Relaxed surfaces of Sc3SiTe2 (C2/m)

Miller indices refer to the conventional cell with roughly a = 7.0 Å, b = 12.2 Å, c = 7.1 Å, beta = 109.2°. A slab's termination, or an adsorbate's site, needn't be the most stable one. Unless it was free, the lattice is the bulk crystal's, which may come from another functional.

A (131) slab with H added as an adsorbate (HSc18Si6Te12), relaxed in RPBE with the first 22 atoms held:
37
Lattice="9.2402 0 0 -3.7906 11.013 0 0 0 21.1335" pbc="T T F"
Te 4.518 4.614 6.115
Te 8.203 2.756 6.2
Te 0.861 6.447 6.231
Te 2.648 10.129 6.227
Si 2.716 0.897 6.399
Si 6.376 8.307 6.398
Sc 1.816 3.404 6.511
Sc 3.855 7.474 6.509
Sc -0.342 9.288 6.497
Sc -3.604 10.926 6.524
Sc 5.29 1.796 6.703
Sc 7.262 5.723 6.689
Sc 2.921 1.035 9.23
Sc 6.351 8.082 9.218
Te -0.006 0.073 9.343
Si 5.474 1.899 9.323
Sc 7.984 2.91 9.317
Te 1.735 3.71 9.317
Sc 4.727 4.511 9.316
Si 7.237 5.522 9.311
Te 3.476 7.348 9.291
Te -0.16 9.217 9.317
Sc 0.555 6.393 9.404
Sc 2.565 10.337 9.406
Sc 5.435 1.764 11.942
Sc -1.818 5.633 11.93
Sc 1.665 4.025 12.12
Sc 3.25 7.543 12.113
Sc 0.072 9.142 12.129
Sc 5.141 10.988 12.12
Si 0.748 6.504 12.215
Si 2.6 10.243 12.194
Te 2.625 0.985 12.418
Te 4.509 4.705 12.438
Te 6.29 8.318 12.401
Te 8.201 2.823 12.532
H 1.954 8.933 13.03

A (131) slab with H added as an adsorbate (HSc18Si6Te12), relaxed in RPBE with the first 22 atoms held:
37
Lattice="9.2402 0 0 -3.7906 11.013 0 0 0 21.1335" pbc="T T F"
Te 4.518 4.614 6.115
Te 8.203 2.756 6.2
Te 0.861 6.447 6.231
Te 2.648 10.129 6.227
Si 2.716 0.897 6.399
Si 6.376 8.307 6.398
Sc 1.816 3.404 6.511
Sc 3.855 7.474 6.509
Sc -0.342 9.288 6.497
Sc -3.604 10.926 6.524
Sc 5.29 1.796 6.703
Sc 7.262 5.723 6.689
Sc 2.921 1.035 9.23
Sc 6.351 8.082 9.218
Te -0.006 0.073 9.343
Si 5.474 1.899 9.323
Sc 7.984 2.91 9.317
Te 1.735 3.71 9.317
Sc 4.727 4.511 9.316
Si 7.237 5.522 9.311
Te 3.476 7.348 9.291
Te -0.16 9.217 9.317
Sc 0.549 6.366 9.43
Sc 2.566 10.356 9.424
Sc 5.444 1.744 11.938
Sc -1.917 5.649 11.904
Sc 8.85 0.001 12.121
Sc 1.651 4.017 12.118
Sc 3.343 7.629 12.086
Sc 0.022 9.224 12.146
Si 0.74 6.593 12.246
Si 2.543 10.188 12.24
Te 2.597 1.026 12.413
Te 4.484 4.715 12.436
Te 6.278 8.359 12.429
Te 8.17 2.853 12.529
H 1.059 5.509 13.39

A (131) slab with H added as an adsorbate (HSc18Si6Te12), relaxed in RPBE with the first 22 atoms held:
37
Lattice="9.2402 0 0 -3.7906 11.013 0 0 0 21.1335" pbc="T T F"
Te 4.518 4.614 6.115
Te 8.203 2.756 6.2
Te 0.861 6.447 6.231
Te 2.648 10.129 6.227
Si 2.716 0.897 6.399
Si 6.376 8.307 6.398
Sc 1.816 3.404 6.511
Sc 3.855 7.474 6.509
Sc -0.342 9.288 6.497
Sc -3.604 10.926 6.524
Sc 5.29 1.796 6.703
Sc 7.262 5.723 6.689
Sc 2.921 1.035 9.23
Sc 6.351 8.082 9.218
Te -0.006 0.073 9.343
Si 5.474 1.899 9.323
Sc 7.984 2.91 9.317
Te 1.735 3.71 9.317
Sc 4.727 4.511 9.316
Si 7.237 5.522 9.311
Te 3.476 7.348 9.291
Te -0.16 9.217 9.317
Sc 0.565 6.382 9.402
Sc 2.574 10.349 9.406
Sc 5.433 1.714 11.946
Sc -1.824 5.639 11.94
Sc 3.275 7.52 12.115
Sc 0.007 9.163 12.143
Sc 5.06 10.978 12.128
Si 0.74 6.566 12.188
Si 2.539 10.138 12.214
Te 2.616 0.941 12.355
Sc 1.678 3.992 12.409
Te 4.557 4.681 12.385
Te 6.261 8.317 12.398
Te 8.152 2.798 12.467
H 1.682 3.776 14.221

A (131) slab with O added as an adsorbate (OSc18Si6Te12), relaxed in RPBE with the first 22 atoms held:
37
Lattice="9.2402 0 0 -3.7906 11.013 0 0 0 21.1335" pbc="T T F"
Te 4.518 4.614 6.115
Te 8.203 2.756 6.2
Te 0.861 6.447 6.231
Te 2.648 10.129 6.227
Si 2.716 0.897 6.399
Si 6.376 8.307 6.398
Sc 1.816 3.404 6.511
Sc 3.855 7.474 6.509
Sc -0.342 9.288 6.497
Sc -3.604 10.926 6.524
Sc 5.29 1.796 6.703
Sc 7.262 5.723 6.689
Sc 2.921 1.035 9.23
Sc 6.351 8.082 9.218
Te -0.006 0.073 9.343
Si 5.474 1.899 9.323
Sc 7.984 2.91 9.317
Te 1.735 3.71 9.317
Sc 4.727 4.511 9.316
Si 7.237 5.522 9.311
Te 3.476 7.348 9.291
Te -0.16 9.217 9.317
Sc 0.558 6.385 9.352
Sc 2.567 10.361 9.416
Sc 5.481 1.69 11.945
Sc 7.277 5.603 11.916
Sc -0.076 9.364 12.126
Sc 5.035 10.963 12.125
Sc 1.653 4.275 12.183
Si 0.497 6.713 12.163
Sc 3.131 7.46 12.168
Si 2.505 10.13 12.25
Te 2.572 1.087 12.387
Te 4.597 4.531 12.38
Te 6.17 8.31 12.399
Te 8.246 2.846 12.497
O 1.882 6.081 13.119

A (10-1) slab with H added as an adsorbate (HSc18Si6Te12), relaxed in RPBE with the first 22 atoms held:
37
Lattice="8.2835 0 0 0 12.2882 0 0 0 21.0954" pbc="T T F"
Te 6.235 6.144 6.109
Te 2.107 1.991 6.211
Te 2.11 6.144 6.192
Te 2.107 10.297 6.211
Si 6.261 2.04 6.372
Si 6.261 10.248 6.372
Sc 4.465 0 6.502
Sc 8.049 0 6.483
Sc 4.34 3.89 6.495
Sc 4.34 8.398 6.495
Sc 8.208 3.973 6.675
Sc 8.208 8.315 6.675
Sc 6.334 2.201 9.19
Sc 6.334 10.087 9.19
Te 0 0 9.298
Te 4.142 0 9.298
Si 0 4.092 9.298
Te 4.142 4.214 9.298
Sc 1.769 6.144 9.274
Sc 6.515 6.144 9.321
Te 4.142 8.074 9.298
Si 0 8.196 9.298
Sc 1.95 2.194 9.407
Sc 1.952 10.101 9.396
Sc 0.071 3.965 11.919
Sc 0.022 8.277 11.92
Sc 3.942 3.872 12.098
Sc 4.002 8.351 12.093
Sc 0.269 12.273 12.107
Sc 3.772 12.278 12.098
Si 2.017 2.064 12.205
Si 2.019 10.125 12.186
Te 6.174 1.962 12.373
Te 6.171 6.118 12.428
Te 6.172 10.309 12.379
Te 2.048 6.133 12.494
H 2.013 11.593 13.031

A (10-1) slab with H added as an adsorbate (HSc18Si6Te12), relaxed in RPBE with the first 22 atoms held:
37
Lattice="8.2835 0 0 0 12.2882 0 0 0 21.0954" pbc="T T F"
Te 6.235 6.144 6.109
Te 2.107 1.991 6.211
Te 2.11 6.144 6.192
Te 2.107 10.297 6.211
Si 6.261 2.04 6.372
Si 6.261 10.248 6.372
Sc 4.465 0 6.502
Sc 8.049 0 6.483
Sc 4.34 3.89 6.495
Sc 4.34 8.398 6.495
Sc 8.208 3.973 6.675
Sc 8.208 8.315 6.675
Sc 6.334 2.201 9.19
Sc 6.334 10.087 9.19
Te 0 0 9.298
Te 4.142 0 9.298
Si 0 4.092 9.298
Te 4.142 4.214 9.298
Sc 1.769 6.144 9.274
Sc 6.515 6.144 9.321
Te 4.142 8.074 9.298
Si 0 8.196 9.298
Sc 1.943 2.206 9.41
Sc 1.967 10.065 9.421
Sc 0.051 4.009 11.916
Sc 8.249 8.286 11.897
Sc 0.187 0.058 12.119
Sc 3.796 0.114 12.073
Sc 3.9 3.928 12.098
Sc 3.946 8.398 12.09
Si 1.986 2.081 12.228
Si 1.94 10.272 12.219
Te 6.145 2.036 12.401
Te 6.12 6.16 12.412
Te 6.138 10.339 12.382
Te 2.006 6.178 12.507
H 2.926 9.669 13.329

A (10-1) slab with H added as an adsorbate (HSc18Si6Te12), relaxed in RPBE with the first 22 atoms held:
37
Lattice="8.2835 0 0 0 12.2882 0 0 0 21.0954" pbc="T T F"
Te 6.235 6.144 6.109
Te 2.107 1.991 6.211
Te 2.11 6.144 6.192
Te 2.107 10.297 6.211
Si 6.261 2.04 6.372
Si 6.261 10.248 6.372
Sc 4.465 0 6.502
Sc 8.049 0 6.483
Sc 4.34 3.89 6.495
Sc 4.34 8.398 6.495
Sc 8.208 3.973 6.675
Sc 8.208 8.315 6.675
Sc 6.334 2.201 9.19
Sc 6.334 10.087 9.19
Te 0 0 9.298
Te 4.142 0 9.298
Si 0 4.092 9.298
Te 4.142 4.214 9.298
Sc 1.769 6.144 9.274
Sc 6.515 6.144 9.321
Te 4.142 8.074 9.298
Si 0 8.196 9.298
Sc 1.957 2.185 9.411
Sc 1.957 10.103 9.411
Sc 0.059 3.976 11.922
Sc 0.059 8.312 11.922
Sc 0.302 0 12.131
Sc 3.753 0 12.125
Sc 3.969 3.888 12.097
Sc 3.969 8.4 12.097
Si 2.025 2.13 12.171
Si 2.025 10.158 12.171
Te 6.181 1.965 12.364
Te 6.18 6.144 12.418
Te 6.181 10.323 12.364
Te 2.058 6.144 12.481
H 2.025 0 13.072

A (10-1) slab with H added as an adsorbate (HSc18Si6Te12), relaxed in RPBE with the first 22 atoms held:
37
Lattice="8.2835 0 0 0 12.2882 0 0 0 21.0954" pbc="T T F"
Te 6.235 6.144 6.109
Te 2.107 1.991 6.211
Te 2.11 6.144 6.192
Te 2.107 10.297 6.211
Si 6.261 2.04 6.372
Si 6.261 10.248 6.372
Sc 4.465 0 6.502
Sc 8.049 0 6.483
Sc 4.34 3.89 6.495
Sc 4.34 8.398 6.495
Sc 8.208 3.973 6.675
Sc 8.208 8.315 6.675
Sc 6.334 2.201 9.19
Sc 6.334 10.087 9.19
Te 0 0 9.298
Te 4.142 0 9.298
Si 0 4.092 9.298
Te 4.142 4.214 9.298
Sc 1.769 6.144 9.274
Sc 6.515 6.144 9.321
Te 4.142 8.074 9.298
Si 0 8.196 9.298
Sc 1.963 2.203 9.409
Sc 1.955 10.086 9.399
Sc 0.059 3.965 11.933
Sc 0.057 8.31 11.92
Sc 3.941 8.376 12.105
Sc 0.22 12.267 12.122
Sc 3.807 12.285 12.1
Si 1.986 2.004 12.177
Si 2.022 10.236 12.207
Te 6.209 1.953 12.335
Sc 3.97 3.901 12.393
Te 2.017 6.168 12.44
Te 6.199 6.169 12.361
Te 6.162 10.291 12.379
H 4.071 4.031 14.209

A (10-1) slab with O added as an adsorbate (OSc18Si6Te12), relaxed in RPBE with the first 22 atoms held:
37
Lattice="8.2835 0 0 0 12.2882 0 0 0 21.0954" pbc="T T F"
Te 6.235 6.144 6.109
Te 2.107 1.991 6.211
Te 2.11 6.144 6.192
Te 2.107 10.297 6.211
Si 6.261 2.04 6.372
Si 6.261 10.248 6.372
Sc 4.465 0 6.502
Sc 8.049 0 6.483
Sc 4.34 3.89 6.495
Sc 4.34 8.398 6.495
Sc 8.208 3.973 6.675
Sc 8.208 8.315 6.675
Sc 6.334 2.201 9.19
Sc 6.334 10.087 9.19
Te 0 0 9.298
Te 4.142 0 9.298
Si 0 4.092 9.298
Te 4.142 4.214 9.298
Sc 1.769 6.144 9.274
Sc 6.515 6.144 9.321
Te 4.142 8.074 9.298
Si 0 8.196 9.298
Sc 1.955 2.183 9.411
Sc 1.953 10.096 9.358
Sc 8.271 4.104 11.912
Sc 0.042 8.313 11.909
Sc 4.067 4.055 12.09
Sc 4.003 8.408 12.092
Si 2.029 10.135 12.092
Sc 3.661 0.044 12.17
Sc 0.405 0.055 12.191
Si 2.033 2.302 12.19
Te 6.18 2.001 12.389
Te 6.188 10.373 12.37
Te 2.054 6.199 12.48
Te 6.177 6.211 12.478
O 2.032 0.804 13.191
